Relaxed structures: P63/mmc WSe2(0001) on Pnma Ca3SiO(110)

8 cells of WSe2(0001) on 1 of Ca3SiO(110), with [11-20] along [001]; the film is strained by +0.8% and +0.5% in the plane and +0.0% along its normal. The learned potential PET-MAD placed the film on the substrate, for up to three pairs of terminations. DFT then relaxed up to 6 Å on each side of the interface, with the rest of the substrate held and the rest of the film rigid, and the same atoms of each slab alone.

The interface (54 Ca, 18 O, 64 Se, 18 Si and 32 W atoms), relaxed in r2SCAN+rVV10:
186
Lattice="6.652 0 0 0 11.4833 0 0 0 64" pbc="T T F"
Ca 2.933 7.651 7.206
Ca 5.398 10.337 7.222
Si 6.509 7.644 7.299
Ca 5.399 5.028 7.409
O 3.45 5.813 8.463
O 6.632 11.402 8.592
Ca 1.701 1.021 9.358
Ca 1.383 6.289 9.618
Ca 0.448 9.506 9.715
Si 3.445 9.744 9.751
Si 6.556 3.702 9.894
Ca 3.509 3.983 9.912
Ca 4.792 7.083 9.861
Ca 5.17 0.861 9.976
O 3.299 1.93 11.033
O 0.043 7.637 11.148
Ca 1.576 2.887 12.31
Ca 1.832 8.356 12.443
Ca 3.07 11.461 12.378
Si 3.321 5.705 12.479
Ca 6.436 5.733 12.459
Ca 5.192 8.861 12.472
Si 0.027 0.028 12.561
Ca 4.945 2.76 12.571
O 0 3.819 13.799
O 3.326 9.56 13.799
Ca 1.707 4.877 15.027
Si 0.003 7.638 15.139
Ca 4.945 10.67 15.099
Ca 0.218 1.904 15.15
Si 3.329 1.915 15.166
Ca 3.544 7.649 15.155
Ca 1.619 10.366 15.206
Ca 5.033 4.675 15.278
O 3.326 5.734 16.506
O 0 11.476 16.506
Ca 1.619 6.793 17.734
Ca 5.033 1.102 17.806
Si 3.323 9.553 17.846
Ca 1.707 0.798 17.913
Ca 3.108 3.819 17.857
Si 6.649 3.83 17.873
Ca 6.434 9.564 17.862
Ca 4.945 6.591 17.986
O 3.326 1.907 19.213
O 0 7.649 19.213
Ca 1.707 8.708 20.441
Ca 4.945 3.017 20.514
Ca 1.619 2.713 20.62
Ca 0.218 5.734 20.564
Si 3.329 5.745 20.58
Si 0.003 11.468 20.553
Ca 3.544 11.479 20.569
Ca 5.033 8.506 20.693
O 0 3.823 21.92
O 3.326 9.564 21.92
Ca 1.619 10.623 23.148
Ca 5.033 4.933 23.221
Si 3.323 1.9 23.261
Ca 6.434 1.911 23.276
Ca 1.707 4.628 23.327
Ca 3.108 7.649 23.272
Si 6.649 7.66 23.287
Ca 4.945 10.421 23.4
O 3.326 5.738 24.628
O 0 11.479 24.628
Ca 1.767 1.028 25.82
Si 6.648 3.787 25.869
Ca 1.474 6.464 25.941
Ca 4.821 6.917 26.003
Ca 0.16 9.565 25.975
Si 3.327 9.593 25.951
Ca 5.114 0.956 26.136
Ca 3.566 3.837 26.055
O 6.598 7.656 27.317
O 3.358 1.868 27.42
Ca 1.461 2.924 28.455
Ca 1.839 8.315 28.523
Ca 3.163 11.281 28.52
Si 0.117 0.05 28.572
Si 3.216 5.591 28.602
Ca 6.303 5.698 28.65
Ca 5.206 8.941 28.887
Ca 4.898 2.732 29.102
O 6.611 3.821 29.792
O 3.175 9.439 29.958
Ca 3.46 7.375 31.131
Si 0.185 7.556 31.059
Ca 1.289 10.323 31.116
Ca 0.818 4.673 31.532
Se 0.658 8.344 33.502
Se 0.717 2.658 33.745
Se 4.049 2.663 33.67
Se 5.721 11.282 33.733
Se 2.447 5.579 33.782
Se 5.665 5.556 33.769
Se 4.046 8.412 33.797
Se 2.375 11.288 33.766
W 5.671 1.741 35.388
W 2.418 1.762 35.389
W 4.059 4.482 35.422
W 0.717 4.602 35.389
W 5.845 7.522 35.394
W 2.216 7.559 35.388
W 0.701 10.193 35.383
W 4.056 10.343 35.399
Se 0.717 2.687 37.037
Se 2.392 5.583 37.015
Se 5.709 5.562 37.038
Se 4.035 8.393 37.013
Se 2.351 11.282 37.016
Se 5.737 11.281 37.029
Se 4.048 2.638 37.115
Se 0.701 8.429 37.195
Se 2.376 1.715 40.309
Se 5.702 1.715 40.309
Se 0.713 4.585 40.309
Se 4.039 4.585 40.309
Se 2.376 7.456 40.309
Se 5.702 7.456 40.309
Se 0.713 10.327 40.309
Se 4.039 10.327 40.309
W 0.713 2.67 41.969
W 4.039 2.67 41.969
W 2.376 5.541 41.969
W 5.702 5.541 41.969
W 0.713 8.412 41.969
W 4.039 8.412 41.969
W 2.376 11.283 41.969
W 5.702 11.283 41.969
Se 2.375 1.714 43.629
Se 5.701 1.714 43.629
Se 0.712 4.585 43.629
Se 4.038 4.585 43.629
Se 2.375 7.455 43.629
Se 5.701 7.455 43.629
Se 0.712 10.326 43.629
Se 4.038 10.326 43.629
Se 0.713 2.674 46.855
Se 4.039 2.674 46.855
Se 2.376 5.545 46.855
Se 5.702 5.545 46.855
Se 0.713 8.416 46.855
Se 4.039 8.416 46.855
Se 2.376 11.287 46.855
Se 5.702 11.287 46.855
W 2.376 1.719 48.513
W 5.702 1.719 48.513
W 0.713 4.589 48.513
W 4.039 4.589 48.513
W 2.376 7.46 48.513
W 5.702 7.46 48.513
W 0.713 10.331 48.513
W 4.039 10.331 48.513
Se 0.714 2.675 50.172
Se 4.04 2.675 50.172
Se 2.377 5.546 50.172
Se 5.703 5.546 50.172
Se 0.714 8.417 50.172
Se 4.04 8.417 50.172
Se 2.377 11.288 50.172
Se 5.703 11.288 50.172
Se 2.381 1.713 53.492
Se 5.707 1.713 53.492
Se 0.718 4.584 53.492
Se 4.044 4.584 53.492
Se 2.381 7.455 53.492
Se 5.707 7.455 53.492
Se 0.718 10.326 53.492
Se 4.044 10.326 53.492
W 0.718 2.668 55.146
W 4.043 2.668 55.146
W 2.381 5.539 55.146
W 5.707 5.539 55.146
W 0.718 8.41 55.146
W 4.043 8.41 55.146
W 2.381 11.281 55.146
W 5.707 11.281 55.146
Se 2.382 1.712 56.803
Se 5.708 1.712 56.803
Se 0.719 4.583 56.803
Se 4.045 4.583 56.803
Se 2.382 7.453 56.803
Se 5.708 7.453 56.803
Se 0.719 10.324 56.803
Se 4.045 10.324 56.803

The strained slab of P63/mmc WSe2(0001) alone (64 Se and 32 W atoms), relaxed in r2SCAN+rVV10:
96
Lattice="6.652 0 0 0 11.4833 0 0 0 38.4" pbc="T T F"
Se 0.691 2.738 7.64
Se 4.017 2.739 7.64
Se 2.354 5.609 7.64
Se 5.68 5.609 7.64
Se 0.691 8.48 7.639
Se 4.017 8.48 7.64
Se 2.353 11.351 7.64
Se 5.68 11.351 7.64
W 2.353 1.782 9.296
W 5.679 1.782 9.297
W 0.69 4.653 9.297
W 4.016 4.653 9.297
W 2.353 7.524 9.297
W 5.679 7.524 9.297
W 0.69 10.394 9.297
W 4.016 10.394 9.297
Se 0.69 2.737 10.952
Se 4.016 2.737 10.952
Se 2.353 5.608 10.952
Se 5.679 5.608 10.952
Se 0.69 8.479 10.952
Se 4.016 8.479 10.952
Se 2.353 11.35 10.952
Se 5.679 11.35 10.952
Se 2.344 1.772 14.267
Se 5.67 1.772 14.267
Se 0.681 4.643 14.267
Se 4.007 4.643 14.267
Se 2.344 7.514 14.267
Se 5.67 7.514 14.267
Se 0.681 10.385 14.267
Se 4.007 10.385 14.267
W 0.681 2.728 15.927
W 4.007 2.728 15.927
W 2.344 5.599 15.927
W 5.67 5.599 15.927
W 0.681 8.47 15.927
W 4.007 8.47 15.927
W 2.344 11.34 15.927
W 5.67 11.34 15.927
Se 2.343 1.771 17.587
Se 5.669 1.771 17.587
Se 0.68 4.642 17.587
Se 4.006 4.642 17.587
Se 2.343 7.513 17.587
Se 5.669 7.513 17.587
Se 0.68 10.384 17.587
Se 4.006 10.384 17.587
Se 0.682 2.732 20.813
Se 4.008 2.732 20.813
Se 2.345 5.603 20.813
Se 5.671 5.603 20.813
Se 0.682 8.473 20.813
Se 4.008 8.473 20.813
Se 2.345 11.344 20.813
Se 5.671 11.344 20.813
W 2.344 1.776 22.471
W 5.67 1.776 22.471
W 0.681 4.647 22.471
W 4.007 4.647 22.471
W 2.344 7.518 22.471
W 5.67 7.518 22.471
W 0.681 10.389 22.471
W 4.007 10.389 22.471
Se 0.682 2.733 24.13
Se 4.008 2.733 24.13
Se 2.345 5.604 24.13
Se 5.671 5.604 24.13
Se 0.682 8.474 24.13
Se 4.008 8.474 24.13
Se 2.345 11.345 24.13
Se 5.671 11.345 24.13
Se 2.349 1.771 27.45
Se 5.675 1.771 27.45
Se 0.686 4.641 27.45
Se 4.012 4.641 27.45
Se 2.349 7.512 27.45
Se 5.675 7.512 27.45
Se 0.686 10.383 27.45
Se 4.012 10.383 27.45
W 0.686 2.726 29.104
W 4.012 2.726 29.104
W 2.349 5.596 29.104
W 5.675 5.596 29.104
W 0.686 8.467 29.104
W 4.012 8.467 29.104
W 2.349 11.338 29.104
W 5.675 11.338 29.104
Se 2.35 1.769 30.761
Se 5.676 1.769 30.761
Se 0.687 4.64 30.761
Se 4.013 4.64 30.761
Se 2.35 7.511 30.761
Se 5.676 7.511 30.761
Se 0.687 10.382 30.761
Se 4.013 10.382 30.761

The interface (54 Ca, 18 O, 64 Se, 18 Si and 32 W atoms), relaxed in r2SCAN+rVV10:
186
Lattice="6.652 0 0 0 11.4833 0 0 0 64" pbc="T T F"
Ca 6.238 1.861 7.187
Ca 2.053 4.591 7.231
Si 3.186 1.901 7.309
Ca 2.104 10.756 7.434
O 0.124 0.063 8.47
O 3.289 5.671 8.595
Ca 4.994 6.782 9.398
Ca 4.731 0.597 9.701
Ca 3.77 3.776 9.712
Si 0.106 4.017 9.736
Ca 1.466 1.346 9.83
Si 3.232 9.46 9.926
Ca 0.169 9.737 9.924
Ca 1.819 6.603 9.969
O 6.62 7.683 11.051
O 3.323 1.916 11.163
Ca 1.708 3.085 12.392
Ca 6.383 5.743 12.395
Ca 4.926 8.675 12.352
Ca 3.094 0.001 12.47
Si 6.611 0.015 12.502
Ca 4.945 2.76 12.582
Si 3.347 5.743 12.551
Ca 1.626 8.478 12.573
O 0 3.819 13.809
O 3.326 9.56 13.809
Ca 1.707 4.877 15.037
Si 0.003 7.638 15.149
Ca 4.945 10.67 15.11
Ca 0.218 1.904 15.161
Si 3.329 1.915 15.176
Ca 3.544 7.649 15.165
Ca 1.619 10.366 15.216
Ca 5.033 4.675 15.289
O 3.326 5.734 16.517
O 0 11.476 16.517
Ca 1.619 6.793 17.744
Ca 5.033 1.102 17.817
Ca 1.707 0.798 17.923
Ca 3.108 3.819 17.868
Si 6.649 3.83 17.884
Si 3.323 9.553 17.857
Ca 6.434 9.564 17.872
Ca 4.945 6.591 17.996
O 3.326 1.907 19.224
O 0 7.649 19.224
Ca 4.945 3.017 20.524
Ca 1.707 8.708 20.451
Ca 1.619 2.713 20.631
Ca 0.218 5.734 20.575
Si 3.329 5.745 20.591
Si 0.003 11.468 20.564
Ca 3.544 11.479 20.579
Ca 5.033 8.506 20.703
O 0 3.823 21.931
O 3.326 9.564 21.931
Ca 5.033 4.933 23.231
Ca 1.619 10.623 23.158
Si 3.323 1.9 23.271
Ca 6.434 1.911 23.287
Ca 1.707 4.628 23.338
Ca 3.108 7.649 23.282
Si 6.649 7.66 23.298
Ca 4.945 10.421 23.41
O 3.326 5.738 24.638
O 0 11.479 24.638
Ca 1.56 1.163 25.94
Ca 5.058 6.813 25.862
Si 3.309 9.549 25.891
Ca 4.852 0.74 26.015
Ca 3.518 3.831 25.975
Si 0.018 3.85 25.958
Ca 1.751 6.676 26.123
Ca 0.265 9.586 26.075
O 3.282 1.926 27.287
O 0.034 7.633 27.432
Ca 4.801 8.7 28.45
Ca 5.138 2.578 28.591
Ca 6.484 5.577 28.55
Si 3.435 5.823 28.568
Ca 2.914 -0.001 28.689
Si 6.516 11.343 28.687
Ca 1.865 3.219 28.802
Ca 1.636 8.506 29.133
O 3.357 9.619 29.832
O 6.497 3.762 29.983
Si 3.441 1.893 30.989
Ca 4.587 4.625 31.143
Ca 0.262 1.868 31.221
Ca 4.577 10.614 31.293
Se 3.056 0.1 33.698
Se 6.422 0.068 33.721
Se 1.454 2.942 33.723
Se 4.726 2.919 33.667
Se 3.079 5.811 33.712
Se 6.408 5.804 33.688
Se 1.426 8.693 33.666
Se 4.743 8.67 33.702
W 6.435 7.735 35.346
W 3.116 1.981 35.381
W 6.383 2.024 35.386
W 4.755 4.83 35.375
W 1.41 4.851 35.37
W 3.059 7.747 35.357
W 1.448 10.564 35.384
W 4.711 10.605 35.366
Se 6.407 0.071 37.004
Se 1.425 2.94 37.038
Se 3.085 5.817 37.011
Se 6.405 5.821 37.018
Se 1.416 8.673 37.043
Se 4.75 8.681 37.005
Se 3.084 0.068 37.053
Se 4.748 2.948 37.071
Se 3.085 1.99 40.281
Se 6.411 1.99 40.281
Se 1.422 4.861 40.281
Se 4.748 4.861 40.281
Se 3.085 7.732 40.281
Se 6.411 7.732 40.281
Se 1.422 10.603 40.281
Se 4.748 10.603 40.281
W 3.086 0.075 41.941
W 6.412 0.075 41.941
W 1.423 2.946 41.941
W 4.749 2.946 41.941
W 3.086 5.817 41.941
W 6.412 5.817 41.941
W 1.423 8.688 41.941
W 4.749 8.688 41.941
Se 3.085 1.99 43.601
Se 6.411 1.99 43.601
Se 1.422 4.86 43.601
Se 4.748 4.86 43.601
Se 3.085 7.731 43.601
Se 6.411 7.731 43.601
Se 1.422 10.602 43.601
Se 4.748 10.602 43.601
Se 3.086 0.079 46.826
Se 6.412 0.079 46.826
Se 1.423 2.95 46.826
Se 4.749 2.95 46.826
Se 3.086 5.821 46.826
Se 6.412 5.821 46.826
Se 1.423 8.692 46.826
Se 4.749 8.692 46.826
W 3.086 1.994 48.485
W 6.412 1.994 48.485
W 1.423 4.865 48.485
W 4.749 4.865 48.485
W 3.086 7.736 48.485
W 6.412 7.736 48.485
W 1.423 10.607 48.485
W 4.749 10.607 48.485
Se 3.087 0.08 50.144
Se 6.413 0.08 50.144
Se 1.424 2.951 50.144
Se 4.75 2.951 50.144
Se 3.087 5.822 50.144
Se 6.413 5.822 50.144
Se 1.424 8.693 50.144
Se 4.75 8.693 50.144
Se 3.09 1.989 53.464
Se 6.416 1.989 53.464
Se 1.427 4.86 53.464
Se 4.753 4.86 53.464
Se 3.09 7.731 53.464
Se 6.416 7.731 53.464
Se 1.427 10.601 53.464
Se 4.753 10.601 53.464
W 3.09 0.073 55.118
W 6.416 0.073 55.118
W 1.427 2.944 55.118
W 4.753 2.944 55.118
W 3.09 5.815 55.118
W 6.416 5.815 55.118
W 1.427 8.685 55.118
W 4.753 8.685 55.118
Se 3.092 1.988 56.774
Se 6.418 1.988 56.774
Se 1.429 4.858 56.774
Se 4.755 4.858 56.774
Se 3.092 7.729 56.774
Se 6.418 7.729 56.774
Se 1.429 10.6 56.774
Se 4.755 10.6 56.774

The interface (54 Ca, 18 O, 64 Se, 18 Si and 32 W atoms), relaxed in r2SCAN+rVV10:
186
Lattice="6.652 0 0 0 11.4833 0 0 0 64" pbc="T T F"
Si 3.314 1.906 7.146
Ca 2.184 4.585 7.073
Ca 6.296 1.978 7.223
Ca 4.345 10.701 7.38
O 6.353 0.02 8.397
O 3.296 5.637 8.54
Ca 4.987 6.734 9.396
Ca 1.757 0.983 9.459
Ca 3.722 3.723 9.644
Si 0.124 3.856 9.727
Ca 0.248 9.638 9.655
Ca 1.812 6.502 9.931
Si 3.33 9.512 9.893
Ca 5.059 0.787 10.068
O 0.019 7.655 10.979
O 3.331 1.882 11.121
Ca 1.633 2.977 12.251
Ca 5.002 8.704 12.308
Ca 6.41 5.728 12.371
Ca 4.945 2.76 12.547
Si 3.358 5.72 12.493
Ca 1.677 8.475 12.487
Si 0.006 11.464 12.492
Ca 3.059 11.475 12.456
O 0 3.819 13.775
O 3.326 9.56 13.775
Ca 1.707 4.877 15.003
Ca 0.218 1.904 15.126
Si 3.329 1.915 15.142
Si 0.003 7.638 15.115
Ca 3.544 7.649 15.131
Ca 4.945 10.67 15.075
Ca 1.619 10.366 15.182
Ca 5.033 4.675 15.255
O 3.326 5.734 16.482
O 0 11.476 16.482
Ca 1.619 6.793 17.71
Ca 5.033 1.102 17.782
Ca 3.108 3.819 17.834
Si 6.649 3.83 17.849
Si 3.323 9.553 17.822
Ca 6.434 9.564 17.838
Ca 1.707 0.798 17.889
Ca 4.945 6.591 17.962
O 3.326 1.907 19.189
O 0 7.649 19.189
Ca 1.707 8.708 20.417
Ca 4.945 3.017 20.49
Ca 0.218 5.734 20.541
Si 0.003 11.468 20.529
Ca 3.544 11.479 20.545
Ca 1.619 2.713 20.596
Si 3.329 5.745 20.556
Ca 5.033 8.506 20.669
O 0 3.823 21.896
O 3.326 9.564 21.896
Ca 1.619 10.623 23.124
Si 3.323 1.9 23.237
Ca 5.033 4.933 23.197
Ca 3.108 7.649 23.248
Ca 6.434 1.911 23.252
Ca 1.707 4.628 23.303
Si 6.649 7.66 23.263
Ca 4.945 10.421 23.376
O 3.326 5.738 24.604
O 0 11.479 24.604
Ca 1.803 0.935 25.789
Ca 3.498 3.82 25.948
Si 6.623 3.834 25.904
Si 3.329 9.556 25.93
Ca 1.582 6.567 25.975
Ca 4.897 6.84 25.961
Ca 0.153 9.561 25.979
Ca 5.113 0.94 26.116
O 3.35 1.92 27.294
O 6.64 7.607 27.404
Ca 1.475 2.785 28.372
Si 3.225 5.707 28.547
Si 0.052 11.435 28.507
Ca 6.5 5.586 28.617
Ca 1.838 8.499 28.661
Ca 5.055 8.791 28.705
Ca 3.229 11.473 28.658
Ca 4.799 2.996 28.924
O 3.355 9.57 29.797
O 0.147 3.678 29.956
Ca 0.013 1.524 31.105
Ca 1.998 4.522 31.078
Si 3.18 1.774 31.168
Ca 3.207 10.326 31.76
Se 3.228 2.491 33.678
Se 6.545 8.273 33.832
Se 6.556 2.538 33.927
Se 1.572 5.422 33.92
Se 4.877 5.412 33.875
Se 3.226 8.268 33.9
Se 1.497 11.18 33.934
Se 4.943 11.18 33.929
W 1.703 1.661 35.539
W 4.751 1.662 35.539
W 3.245 4.329 35.527
W 6.533 4.474 35.542
W 4.917 7.347 35.54
W 1.527 7.374 35.545
W 3.223 10.212 35.544
W 6.544 10.102 35.577
Se 6.551 2.526 37.158
Se 1.588 5.404 37.165
Se 4.861 5.404 37.184
Se 3.227 8.299 37.192
Se 1.556 11.184 37.182
Se 4.888 11.186 37.183
Se 3.228 2.555 37.33
Se 6.544 8.248 37.267
Se 1.561 1.593 40.451
Se 4.887 1.593 40.451
Se 3.224 4.463 40.451
Se 6.55 4.463 40.451
Se 1.561 7.334 40.451
Se 4.887 7.334 40.451
Se 3.224 10.205 40.451
Se 6.55 10.205 40.451
W 3.224 2.548 42.111
W 6.55 2.548 42.111
W 1.561 5.419 42.111
W 4.887 5.419 42.111
W 3.224 8.29 42.111
W 6.55 8.29 42.111
W 1.561 11.161 42.111
W 4.887 11.161 42.111
Se 1.56 1.592 43.771
Se 4.886 1.592 43.771
Se 3.223 4.462 43.771
Se 6.549 4.462 43.771
Se 1.56 7.333 43.771
Se 4.886 7.333 43.771
Se 3.223 10.204 43.771
Se 6.549 10.204 43.771
Se 3.225 2.552 46.996
Se 6.551 2.552 46.996
Se 1.562 5.423 46.996
Se 4.888 5.423 46.996
Se 3.225 8.294 46.996
Se 6.551 8.294 46.996
Se 1.562 11.165 46.996
Se 4.888 11.165 46.996
W 1.562 1.596 48.655
W 4.888 1.596 48.655
W 3.224 4.467 48.655
W 6.551 4.467 48.655
W 1.562 7.338 48.655
W 4.888 7.338 48.655
W 3.224 10.209 48.655
W 6.551 10.209 48.655
Se 3.225 2.553 50.314
Se 6.551 2.553 50.314
Se 1.562 5.424 50.314
Se 4.888 5.424 50.314
Se 3.225 8.295 50.314
Se 6.551 8.295 50.314
Se 1.562 11.166 50.314
Se 4.888 11.166 50.314
Se 1.566 1.591 53.634
Se 4.892 1.591 53.634
Se 3.229 4.462 53.634
Se 6.555 4.462 53.634
Se 1.566 7.333 53.634
Se 4.892 7.333 53.634
Se 3.229 10.204 53.634
Se 6.555 10.204 53.634
W 3.229 2.546 55.288
W 6.555 2.546 55.288
W 1.566 5.417 55.288
W 4.892 5.417 55.288
W 3.229 8.288 55.288
W 6.555 8.288 55.288
W 1.566 11.158 55.288
W 4.892 11.158 55.288
Se 1.567 1.59 56.944
Se 4.893 1.59 56.944
Se 3.23 4.46 56.944
Se 6.556 4.46 56.944
Se 1.567 7.331 56.944
Se 4.893 7.331 56.944
Se 3.23 10.202 56.944
Se 6.556 10.202 56.944
